Relaxed crystal structures

V2O5 (P21/m), relaxed in HSE06+D3:
{"group": "P2_1/m", "cell": {"a": 6.244, "b": 3.51, "c": 7.111, "beta": 90.26}, "sites": [["V", "2e", 0.1964, 0.25, 0.4004], ["V", "2e", 0.7447, 0.25, 0.2233], ["O", "2e", 0.0385, 0.25, 0.2035], ["O", "2e", 0.2615, 0.25, 0.6921], ["O", "2e", 0.4372, 0.25, 0.3239], ["O", "2e", 0.6809, 0.25, 0.014], ["O", "2e", 0.8517, 0.25, 0.5323]]}

Rb2PO3F (Pnma), relaxed in HSE06+D3:
{"group": "Pnma", "cell": {"a": 7.801, "b": 6.064, "c": 10.416}, "sites": [["Rb", "4c", 0.0042, 0.25, 0.2169], ["Rb", "4c", 0.1706, 0.25, 0.5796], ["P", "4c", 0.241, 0.25, 0.9153], ["O", "4c", 0.3082, 0.25, 0.0509], ["O", "8d", 0.2261, 0.541, 0.3419], ["F", "4c", 0.0329, 0.25, 0.9338]]}

LaBO3 (P21/m), relaxed in HSE06+D3:
{"group": "P2_1/m", "cell": {"a": 4.153, "b": 5.043, "c": 6.26, "beta": 107.73}, "sites": [["La", "2e", 0.122, 0.25, 0.2757], ["B", "2e", 0.4969, 0.25, 0.7533], ["O", "2e", 0.8275, 0.25, 0.883], ["O", "4f", 0.3411, 0.0164, 0.6722]]}

LaCuO2 (R-3m), relaxed in HSE06+D3:
{"group": "R-3m", "cell": {"a": 3.795, "c": 16.931}, "sites": [["La", "3a", 0, 0, 0], ["Cu", "3b", 0, 0, 0.5], ["O", "6c", 0, 0, 0.3939]]}

Sr3ZnPtO6 (R-3c), relaxed in HSE06+D3:
{"group": "R-3c", "cell": {"a": 9.481, "c": 11.095}, "sites": [["Sr", "18e", 0.3649, 0, 0.25], ["Zn", "6a", 0, 0, 0.25], ["Pt", "6b", 0, 0, 0], ["O", "36f", 0.021, 0.1736, 0.3863]]}

Ba2YBiO6 (Fm-3m), relaxed in HSE06+D3:
{"group": "Fm-3m", "cell": {"a": 8.498}, "sites": [["Ba", "8c", 0.25, 0.25, 0.25], ["Y", "4a", 0, 0, 0], ["Bi", "4b", 0.5, 0.5, 0.5], ["O", "24e", 0.2575, 0, 0]]}

LiGaW2O8 (P2/c), relaxed in HSE06+D3:
{"group": "P2/c", "cell": {"a": 9.205, "b": 5.609, "c": 4.85, "beta": 90.36}, "sites": [["Li", "2e", 0, 0.1602, 0.25], ["Ga", "2f", 0.5, 0.169, 0.25], ["W", "4g", 0.2482, 0.3163, 0.7445], ["O", "4g", 0.1268, 0.1198, 0.6003], ["O", "4g", 0.1499, 0.3995, 0.0611], ["O", "4g", 0.3687, 0.3818, 0.4268], ["O", "4g", 0.3855, 0.1184, 0.9105]]}

InNbO4 (P2/c), relaxed in HSE06+D3:
{"group": "P2/c", "cell": {"a": 4.82, "b": 5.742, "c": 5.108, "beta": 91.08}, "sites": [["In", "2e", 0, 0.182, 0.25], ["Nb", "2f", 0.5, 0.6783, 0.25], ["O", "4g", 0.2409, 0.1183, 0.5985], ["O", "4g", 0.2848, 0.3983, 0.061]]}

BiSbO4 (C2/c), relaxed in HSE06+D3:
{"group": "C2/c", "cell": {"a": 11.931, "b": 4.869, "c": 5.422, "beta": 105.69}, "sites": [["Bi", "4e", 0, 0.2417, 0.25], ["Sb", "4c", 0.25, 0.25, 0], ["O", "8f", 0.096, 0.092, 0.9626], ["O", "8f", 0.1874, 0.4521, 0.6743]]}

Ca4P2O (I4/mmm), relaxed in HSE06+D3:
{"group": "I4/mmm", "cell": {"a": 4.414, "c": 14.803}, "sites": [["Ca", "4c", 0, 0.5, 0], ["Ca", "4e", 0, 0, 0.1734], ["P", "4e", 0, 0, 0.3636], ["O", "2a", 0, 0, 0]]}
